Relaxed structures: P6/mmm MgB2(10-10) on Pnma SrZrO3(001)

9 cells of MgB2(10-10) on 2 of SrZrO3(001), with [0001] along [110]; the film is strained by +3.2% and −4.0% in the plane and −0.1% along its normal. The learned potential PET-MAD placed the film on the substrate, for up to three pairs of terminations. DFT then relaxed up to 6 Å on each side of the interface, with the rest of the substrate held and the rest of the film rigid, and the same atoms of each slab alone.

The interface (90 B, 45 Mg, 84 O, 28 Sr and 28 Zr atoms), relaxed in r2SCAN+rVV10:
275
Lattice="5.8258 8.203 0 -5.8258 8.203 0 0 0 46.08" pbc="T T F"
O -1.972 8.261 6.659
O 3.853 8.261 6.659
O 1.856 3.995 6.783
O 1.856 12.198 6.783
O 0.119 6.17 7.335
O 0.119 14.373 7.335
Sr -3.032 6.202 7.617
Sr 2.794 6.202 7.617
Zr -0.329 8.143 7.684
Zr 5.497 8.143 7.684
Sr -2.874 10.295 7.709
Sr 2.951 10.295 7.709
Zr 0.204 4.144 7.773
Zr 0.204 12.347 7.773
O -0.135 2.047 7.897
O -0.135 10.25 7.897
O -1.741 4.371 8.859
O -1.741 12.574 8.859
O -4.378 8.005 9.123
O 1.447 8.005 9.123
O -1.43 7.757 9.249
O 4.395 7.757 9.249
O 1.12 4.295 9.519
O 1.12 12.498 9.519
O -2.972 10.253 10.214
O 2.854 10.253 10.214
Sr 0.147 2.05 10.608
Zr -2.868 4.105 10.6
Sr -0.083 6.191 10.614
Zr -2.936 8.201 10.613
Zr 2.89 8.201 10.613
Sr 0.147 10.253 10.608
Zr -2.868 12.308 10.6
Sr -0.083 14.394 10.614
O -2.919 6.142 11.034
O 2.907 6.142 11.034
O -1.238 3.789 11.844
O -1.238 8.516 11.844
O 4.588 8.516 11.844
O -1.238 11.992 11.844
O 1.675 3.789 12.28
O -4.151 8.516 12.28
O 1.675 8.516 12.28
O 1.675 11.992 12.28
O 0.107 6.152 13.087
O 0.107 14.355 13.087
Zr 0 0 13.508
Zr 0 4.102 13.508
Sr -3.091 6.152 13.543
Sr 2.735 6.152 13.543
Zr 0 8.203 13.508
Sr -2.735 10.254 13.472
Sr 3.091 10.254 13.472
Zr 0 12.305 13.508
O -0.107 2.051 13.928
O -0.107 10.254 13.928
O -1.675 4.414 14.735
O -1.675 7.89 14.735
O 4.151 7.89 14.735
O -1.675 12.617 14.735
O 1.238 4.414 15.171
O -4.588 7.89 15.171
O 1.238 7.89 15.171
O 1.238 12.617 15.171
O -3.02 10.254 15.978
O 2.806 10.254 15.978
Sr 0.178 2.051 16.434
Zr -2.913 4.101 16.399
Zr 2.913 4.102 16.399
Sr -0.178 6.152 16.363
Zr -2.913 8.203 16.399
Zr 2.913 8.203 16.399
Sr 0.178 10.254 16.434
Sr -0.178 14.355 16.363
O -2.806 6.152 16.819
O 3.02 6.152 16.819
O -1.238 3.789 17.626
O -1.238 8.516 17.626
O 4.588 8.516 17.626
O -1.238 11.992 17.626
O 1.675 3.789 18.062
O -4.151 8.516 18.062
O 1.675 8.516 18.062
O 1.675 11.992 18.062
O 0.107 6.152 18.869
O 0.107 14.355 18.869
Zr 0 0 19.29
Zr 0 4.102 19.29
Sr -3.091 6.152 19.325
Sr 2.735 6.152 19.325
Zr 0 8.203 19.29
Sr -2.735 10.254 19.254
Sr 3.091 10.254 19.254
Zr 0 12.305 19.29
O -0.107 2.051 19.71
O -0.107 10.254 19.71
O -1.675 4.414 20.517
O -1.675 7.89 20.517
O 4.151 7.89 20.517
O -1.675 12.617 20.517
O -4.568 7.777 20.853
O 1.295 7.922 20.94
O 1.185 4.488 20.978
O 1.296 12.598 20.952
O -3.221 10.264 21.751
O 2.952 10.256 21.982
Zr -2.941 8.233 22.124
Zr -2.885 12.308 22.118
Sr 0.093 2.076 22.151
Zr -2.887 4.173 22.228
Sr -0.142 6.306 22.233
Zr 2.945 8.133 22.209
Sr -0.022 14.305 22.197
Sr 0.229 10.245 22.39
O 3.143 6.131 22.599
O -2.772 6.168 22.614
O -1.313 11.975 23.257
O -1.458 8.597 23.439
O -1.095 3.881 23.483
O 4.673 8.487 23.487
O -4.442 8.254 23.627
O 1.636 8.289 23.811
O 1.555 12.039 23.835
O 1.717 3.861 24.053
O -0.137 6.261 24.74
Sr 3.24 10.249 24.701
Sr -2.399 10.316 24.827
Sr 3.616 5.669 25.004
Zr 0.133 4.305 25.125
Sr -2.577 6.76 25.08
Zr 0.089 0.144 25.175
O 0.414 14.438 25.648
Zr 1.058 7.644 25.727
O -0.276 2.209 25.755
O -2.67 4.382 25.799
O 3.722 8.055 25.811
O 1.059 10.037 25.817
O -1.098 12.002 25.858
Zr 0.964 12.226 25.878
O -3.804 8.695 25.961
B 1.746 5.559 27.128
B 0.443 14.49 27.149
B -0.186 2.525 27.205
B -2.696 4.416 27.2
B 3.701 8.11 27.206
B 1.113 10.007 27.245
B -1.358 11.912 27.245
B -3.546 8.987 27.295
B -0.785 7.404 27.356
B 3.058 4.599 27.945
B 0.44 6.375 27.943
B -1.411 3.562 28.022
B 5.039 7.242 28.021
B -2.112 8.171 28.007
B 2.387 9.036 28.032
B 1.754 13.573 27.973
B 1.083 1.727 28.112
B -0.126 10.976 28.1
Mg 0.823 4.07 28.812
Mg -1.791 5.886 28.881
Mg 2.721 6.787 28.92
Mg -2.445 10.47 28.869
Mg -4.391 7.66 28.974
Mg 0.152 8.691 28.983
Mg 4.67 9.502 28.961
Mg 2.133 11.328 28.951
Mg -0.493 13.201 28.978
B 1.127 1.804 29.836
B -1.412 3.596 29.787
B 3.043 4.529 29.77
B 0.439 6.35 29.812
B 5.027 7.247 29.795
B -2.113 8.181 29.833
B 2.411 9.055 29.8
B -0.154 10.929 29.829
B 1.779 13.608 29.776
B -0.156 2.7 30.722
B -2.752 4.516 30.683
B 1.756 5.425 30.668
B -0.82 7.256 30.69
B 3.716 8.153 30.707
B -3.396 9.095 30.703
B 1.126 9.99 30.729
B -1.475 11.82 30.698
B 0.486 14.542 30.708
Mg 0.157 0.42 31.594
Mg 2.099 3.159 31.581
Mg -0.497 4.969 31.583
Mg 4.032 5.885 31.585
Mg -3.081 6.789 31.587
Mg 1.448 7.706 31.59
Mg -1.145 9.545 31.595
Mg 3.398 10.444 31.588
Mg 0.807 12.269 31.598
B -0.169 2.696 32.472
B -2.758 4.519 32.472
B 1.773 5.43 32.472
B -0.816 7.253 32.472
B 3.715 8.165 32.472
B -3.406 9.076 32.472
B 1.126 9.988 32.472
B -1.464 11.81 32.472
B 0.478 14.545 32.472
B 1.125 1.784 33.362
B -1.464 3.607 33.362
B 3.067 4.518 33.362
B 0.477 6.341 33.362
B 5.009 7.252 33.362
B -2.112 8.164 33.362
B 2.419 9.075 33.362
B -0.17 10.898 33.362
B 1.772 13.633 33.362
Mg 0.8 4.064 34.245
Mg -1.789 5.887 34.245
Mg 2.742 6.799 34.245
Mg -4.378 7.71 34.245
Mg 0.153 8.622 34.245
Mg 4.684 9.533 34.245
Mg -2.436 10.444 34.245
Mg 2.095 11.356 34.245
Mg -0.494 13.179 34.245
B 1.125 1.785 35.123
B -1.464 3.607 35.123
B 3.067 4.519 35.123
B 0.478 6.342 35.123
B 5.009 7.253 35.123
B -2.111 8.165 35.123
B 2.42 9.076 35.123
B -0.169 10.899 35.123
B 1.773 13.633 35.123
B -0.168 2.696 35.992
B -2.758 4.519 35.992
B 1.773 5.431 35.992
B -0.816 7.254 35.992
B 3.715 8.165 35.992
B -3.405 9.076 35.992
B 1.126 9.988 35.992
B -1.463 11.811 35.992
B 0.479 14.545 35.992
Mg 0.155 0.419 36.85
Mg 2.097 3.153 36.85
Mg -0.493 4.976 36.85
Mg 4.039 5.888 36.85
Mg -3.082 6.799 36.85
Mg 1.449 7.71 36.85
Mg -1.14 9.533 36.85
Mg 3.391 10.445 36.85
Mg 0.802 12.268 36.85
B -0.168 2.696 37.783
B -2.757 4.519 37.783
B 1.774 5.43 37.783
B -0.815 7.253 37.783
B 3.716 8.165 37.783
B -3.404 9.076 37.783
B 1.127 9.988 37.783
B -1.462 11.81 37.783
B 0.48 14.545 37.783
B 1.128 1.786 38.569
B -1.462 3.609 38.569
B 3.07 4.521 38.569
B 0.48 6.344 38.569
B 5.011 7.255 38.569
B -2.109 8.166 38.569
B 2.422 9.078 38.569
B -0.167 10.901 38.569
B 1.775 13.635 38.569
Mg 0.801 4.065 39.502
Mg -1.788 5.888 39.502
Mg 2.743 6.799 39.502
Mg -4.378 7.711 39.502
Mg 0.153 8.622 39.502
Mg 4.685 9.534 39.502
Mg -2.436 10.445 39.502
Mg 2.095 11.357 39.502
Mg -0.494 13.179 39.502

The strained slab of P6/mmm MgB2(10-10) alone (90 B and 45 Mg atoms), relaxed in r2SCAN+rVV10:
135
Lattice="5.8258 8.203 0 -5.8258 8.203 0 0 0 25.6" pbc="T T F"
B -0.186 2.719 6.766
B -2.775 4.542 6.766
B 1.756 5.454 6.766
B -0.833 7.277 6.766
B 3.698 8.188 6.766
B -3.423 9.099 6.766
B 1.109 10.011 6.765
B -1.48 11.834 6.765
B 0.462 14.568 6.766
B 1.109 1.808 7.214
B -1.48 3.631 7.214
B 3.051 4.542 7.214
B 0.461 6.365 7.214
B 4.992 7.277 7.214
B -2.128 8.188 7.214
B 2.403 9.1 7.214
B -0.186 10.922 7.214
B 1.756 13.657 7.214
Mg 0.785 4.087 8.303
Mg -1.804 5.909 8.303
Mg 2.727 6.821 8.303
Mg -4.394 7.732 8.303
Mg 0.138 8.644 8.303
Mg 4.669 9.555 8.303
Mg -2.452 10.467 8.303
Mg 2.08 11.378 8.303
Mg -0.51 13.201 8.303
B 1.109 1.808 9.135
B -1.481 3.631 9.135
B 3.05 4.542 9.135
B 0.461 6.365 9.135
B 4.992 7.277 9.135
B -2.128 8.188 9.135
B 2.403 9.099 9.135
B -0.186 10.922 9.135
B 1.756 13.657 9.135
B -0.186 2.719 9.993
B -2.775 4.542 9.993
B 1.756 5.454 9.993
B -0.833 7.277 9.993
B 3.698 8.188 9.993
B -3.423 9.099 9.993
B 1.109 10.011 9.993
B -1.481 11.834 9.993
B 0.461 14.568 9.993
Mg 0.137 0.441 10.919
Mg 2.079 3.175 10.919
Mg -0.51 4.998 10.919
Mg 4.021 5.909 10.919
Mg -3.099 6.821 10.919
Mg 1.432 7.732 10.919
Mg -1.157 9.555 10.919
Mg 3.374 10.466 10.919
Mg 0.785 12.289 10.919
B -0.186 2.719 11.779
B -2.775 4.542 11.779
B 1.756 5.454 11.779
B -0.833 7.277 11.779
B 3.698 8.188 11.779
B -3.423 9.1 11.779
B 1.109 10.011 11.779
B -1.481 11.834 11.779
B 0.461 14.568 11.779
B 1.108 1.807 12.669
B -1.481 3.63 12.669
B 3.05 4.541 12.669
B 0.461 6.364 12.669
B 4.992 7.276 12.669
B -2.129 8.187 12.669
B 2.403 9.099 12.669
B -0.187 10.921 12.669
B 1.755 13.656 12.669
Mg 0.783 4.088 13.551
Mg -1.806 5.911 13.551
Mg 2.725 6.822 13.551
Mg -4.395 7.734 13.551
Mg 0.136 8.645 13.551
Mg 4.667 9.557 13.551
Mg -2.453 10.468 13.551
Mg 2.078 11.379 13.551
Mg -0.511 13.202 13.551
B 1.108 1.808 14.43
B -1.481 3.631 14.43
B 3.05 4.542 14.43
B 0.461 6.365 14.43
B 4.992 7.277 14.43
B -2.128 8.188 14.43
B 2.403 9.1 14.43
B -0.186 10.922 14.43
B 1.756 13.657 14.43
B -0.185 2.72 15.299
B -2.775 4.543 15.299
B 1.756 5.454 15.299
B -0.833 7.277 15.299
B 3.698 8.188 15.299
B -3.422 9.1 15.299
B 1.109 10.011 15.299
B -1.48 11.834 15.299
B 0.462 14.569 15.299
Mg 0.138 0.442 16.157
Mg 2.08 3.177 16.157
Mg -0.51 5 16.157
Mg 4.022 5.911 16.157
Mg -3.099 6.822 16.157
Mg 1.432 7.734 16.157
Mg -1.157 9.557 16.157
Mg 3.374 10.468 16.157
Mg 0.785 12.291 16.157
B -0.185 2.719 17.09
B -2.774 4.542 17.09
B 1.757 5.454 17.09
B -0.832 7.277 17.09
B 3.699 8.188 17.09
B -3.421 9.099 17.09
B 1.11 10.011 17.09
B -1.479 11.834 17.09
B 0.463 14.568 17.09
B 1.111 1.81 17.876
B -1.478 3.633 17.876
B 3.053 4.544 17.876
B 0.463 6.367 17.876
B 4.995 7.278 17.876
B -2.126 8.19 17.876
B 2.405 9.101 17.876
B -0.184 10.924 17.876
B 1.758 13.659 17.876
Mg 0.784 4.088 18.808
Mg -1.805 5.911 18.808
Mg 2.726 6.823 18.808
Mg -4.395 7.734 18.808
Mg 0.136 8.646 18.808
Mg 4.668 9.557 18.808
Mg -2.453 10.469 18.808
Mg 2.078 11.38 18.808
Mg -0.511 13.203 18.808

The interface (90 B, 45 Mg, 84 O, 28 Sr and 28 Zr atoms), relaxed in r2SCAN+rVV10:
275
Lattice="5.8258 8.203 0 -5.8258 8.203 0 0 0 46.08" pbc="T T F"
O 1.92 4.051 6.843
O -3.907 8.257 6.844
O 1.919 8.257 6.844
O 1.92 12.254 6.843
O -0.218 6.154 7.347
O -0.218 14.357 7.347
Sr -2.771 6.155 7.555
Sr 3.055 6.155 7.555
Sr -2.743 10.257 7.717
Sr 3.083 10.257 7.717
O -0.179 2.052 7.792
Zr 0.242 4.15 7.786
Zr -5.584 8.158 7.785
Zr 0.242 8.158 7.785
O -0.179 10.255 7.792
Zr 0.242 12.353 7.786
O -1.699 4.293 8.939
O -1.698 8.012 8.94
O 4.128 8.012 8.94
O -1.699 12.496 8.939
O 1.122 4.355 9.54
O -4.703 7.947 9.537
O 1.123 7.947 9.537
O 1.122 12.558 9.54
O -3.087 10.255 10.211
O 2.739 10.255 10.211
Zr -2.876 4.094 10.611
Sr -0.196 6.154 10.644
Zr -2.876 8.211 10.611
Zr 2.95 8.211 10.611
Zr -2.876 12.297 10.611
Sr -0.196 14.357 10.644
Sr 0.184 2.052 10.672
Sr 0.183 10.255 10.672
O -2.793 6.153 11.02
O 3.033 6.153 11.02
O -1.238 3.789 11.863
O -1.238 8.516 11.863
O 4.588 8.516 11.863
O -1.238 11.992 11.863
O 1.675 3.789 12.299
O -4.151 8.516 12.299
O 1.675 8.516 12.299
O 1.675 11.992 12.299
O 0.107 6.152 13.106
O 0.107 14.355 13.106
Zr 0 0 13.527
Zr 0 4.102 13.527
Zr 0 8.203 13.527
Sr -2.735 10.254 13.491
Sr 3.091 10.254 13.491
Zr 0 12.305 13.527
Sr -3.091 6.152 13.562
Sr 2.735 6.152 13.562
O -0.107 2.051 13.947
O -0.107 10.254 13.947
O -1.675 4.414 14.754
O -1.675 7.89 14.754
O 4.151 7.89 14.754
O -1.675 12.617 14.754
O 1.238 4.414 15.19
O -4.588 7.89 15.19
O 1.238 7.89 15.19
O 1.238 12.617 15.19
O -3.02 10.254 15.997
O 2.806 10.254 15.997
Zr -2.913 4.101 16.418
Zr 2.913 4.102 16.418
Sr -0.178 6.152 16.382
Zr -2.913 8.203 16.418
Zr 2.913 8.203 16.418
Sr -0.178 14.355 16.382
Sr 0.178 2.051 16.453
Sr 0.178 10.254 16.453
O -2.806 6.152 16.838
O 3.02 6.152 16.838
O -1.238 3.789 17.645
O -1.238 8.516 17.645
O 4.588 8.516 17.645
O -1.238 11.992 17.645
O 1.675 3.789 18.081
O -4.151 8.516 18.081
O 1.675 8.516 18.081
O 1.675 11.992 18.081
O 0.107 6.152 18.888
O 0.107 14.355 18.888
Zr 0 0 19.309
Zr 0 4.102 19.309
Sr -3.091 6.152 19.344
Sr 2.735 6.152 19.344
Zr 0 8.203 19.309
Sr -2.735 10.254 19.273
Sr 3.091 10.254 19.273
Zr 0 12.305 19.309
O -0.107 2.051 19.729
O -0.107 10.254 19.729
O -1.675 4.414 20.536
O -1.675 7.89 20.536
O 4.151 7.89 20.536
O -1.675 12.617 20.536
O -4.525 7.871 20.884
O 1.254 4.447 20.957
O 1.259 7.871 20.966
O 1.265 12.579 20.968
O 2.838 10.219 21.843
O -2.969 10.3 21.848
Sr -0.15 14.352 22.018
Sr 0.159 2.092 22.227
Zr -2.881 4.063 22.24
Zr 2.892 4.135 22.184
Zr -2.847 8.176 22.205
Zr 2.898 8.169 22.188
Sr -0.159 6.131 22.293
Sr 0.174 10.213 22.268
O -2.801 6.126 22.595
O 3.03 6.169 22.611
O -1.154 12.092 23.302
O -1.174 3.916 23.413
O -1.18 8.456 23.413
O 4.639 8.523 23.423
O -4.275 8.619 23.59
O 1.516 3.987 23.879
O 1.481 8.364 23.912
O 1.589 11.82 23.951
O 0.524 14.294 24.404
Zr -5.644 8.004 24.929
Sr -2.934 10.325 24.905
Sr 2.338 6.295 25.042
Sr 3.05 9.871 25.004
Zr -0.146 12.458 24.993
Sr -2.85 5.761 25.065
O -0.198 6.107 25.279
Zr 0.038 3.937 25.404
Zr -0.256 8.315 25.437
O 0.358 1.85 25.479
O -0.538 10.421 25.539
O -2.34 8.082 25.601
O -1.921 3.701 25.747
O 4.241 7.457 25.693
O -2.2 12.66 25.692
B -0.057 6.089 26.848
B 2.907 4.262 26.899
B 0.508 1.646 26.964
B -2.574 7.971 26.981
B -0.663 10.484 27.023
B -2.004 3.455 27.13
B 4.404 7.103 27.056
B 1.805 8.651 27.208
B 1.168 13.348 27.247
B 1.327 5.121 27.547
B -3.981 8.867 27.697
B -0.083 14.316 27.672
B -0.734 2.508 27.846
B -1.338 6.957 27.753
B 0.597 9.59 27.758
B 2.451 12.494 27.815
B 3.117 7.88 27.877
B -1.936 11.401 27.853
Mg 1.601 2.896 28.628
Mg -0.992 4.744 28.72
Mg 3.525 5.592 28.727
Mg -3.61 6.588 28.68
Mg 0.889 7.32 28.725
Mg 5.434 8.415 28.708
Mg 2.839 10.162 28.698
Mg 0.245 11.902 28.738
Mg -1.675 9.213 28.756
B 1.265 5.09 29.507
B -3.98 8.812 29.535
B -0.721 2.447 29.606
B -1.335 6.956 29.564
B -1.984 11.457 29.586
B 2.487 12.456 29.638
B -0.055 14.253 29.604
B 3.152 7.886 29.651
B 0.611 9.642 29.651
B 2.539 4.209 30.44
B -0.052 6.034 30.449
B 4.47 6.964 30.447
B -2.653 7.874 30.45
B 0.58 1.512 30.465
B -2.011 3.332 30.466
B 1.876 8.777 30.486
B -0.696 10.577 30.477
B 1.212 13.356 30.465
Mg 0.268 3.771 31.357
Mg -2.326 5.601 31.365
Mg 2.201 6.481 31.366
Mg -4.91 7.432 31.358
Mg -0.392 8.306 31.376
Mg 4.153 9.254 31.37
Mg -2.986 10.139 31.364
Mg 1.56 11.06 31.38
Mg -1.039 12.874 31.367
B 0.587 1.489 32.245
B -2.002 3.312 32.245
B 2.529 4.223 32.245
B -0.061 6.046 32.245
B 4.471 6.958 32.245
B -2.65 7.869 32.245
B 1.881 8.78 32.245
B -0.708 10.603 32.245
B 1.234 13.338 32.245
B -0.709 2.399 33.134
B 1.233 5.134 33.134
B -1.356 6.957 33.134
B 3.175 7.868 33.134
B -3.945 8.78 33.134
B 0.586 9.691 33.134
B -2.003 11.514 33.134
B 2.528 12.425 33.134
B -0.061 14.248 33.134
Mg 1.556 2.857 34.017
Mg -1.033 4.68 34.017
Mg 3.498 5.592 34.017
Mg -3.622 6.503 34.017
Mg 0.909 7.415 34.017
Mg 5.44 8.326 34.017
Mg -1.68 9.237 34.017
Mg 2.851 10.149 34.017
Mg 0.262 11.972 34.017
B -0.708 2.4 34.895
B 1.234 5.135 34.895
B -1.355 6.958 34.895
B 3.176 7.869 34.895
B -3.945 8.78 34.895
B 0.587 9.692 34.895
B -2.003 11.515 34.895
B 2.529 12.426 34.895
B -0.061 14.249 34.895
B 0.587 1.489 35.764
B -2.002 3.312 35.764
B 2.529 4.223 35.764
B -0.06 6.046 35.764
B 4.471 6.958 35.764
B -2.649 7.869 35.764
B 1.882 8.781 35.764
B -0.707 10.604 35.764
B 1.235 13.338 35.764
Mg 0.263 3.769 36.622
Mg -2.326 5.592 36.622
Mg 2.205 6.503 36.622
Mg -4.915 7.415 36.622
Mg -0.384 8.326 36.622
Mg 4.147 9.238 36.622
Mg -2.973 10.149 36.622
Mg 1.558 11.06 36.622
Mg -1.031 12.883 36.622
B 0.588 1.489 37.555
B -2.001 3.312 37.555
B 2.53 4.223 37.555
B -0.059 6.046 37.555
B 4.472 6.957 37.555
B -2.648 7.869 37.555
B 1.883 8.78 37.555
B -0.707 10.603 37.555
B 1.235 13.338 37.555
B -0.706 2.402 38.341
B 1.236 5.136 38.341
B -1.353 6.959 38.341
B 3.178 7.871 38.341
B -3.942 8.782 38.341
B 0.589 9.694 38.341
B -2 11.517 38.341
B 2.531 12.428 38.341
B -0.058 14.251 38.341
Mg 1.557 2.858 39.273
Mg -1.033 4.681 39.273
Mg 3.498 5.592 39.273
Mg -3.622 6.504 39.273
Mg 0.909 7.415 39.273
Mg 5.441 8.326 39.273
Mg -1.68 9.238 39.273
Mg 2.851 10.149 39.273
Mg 0.262 11.972 39.273
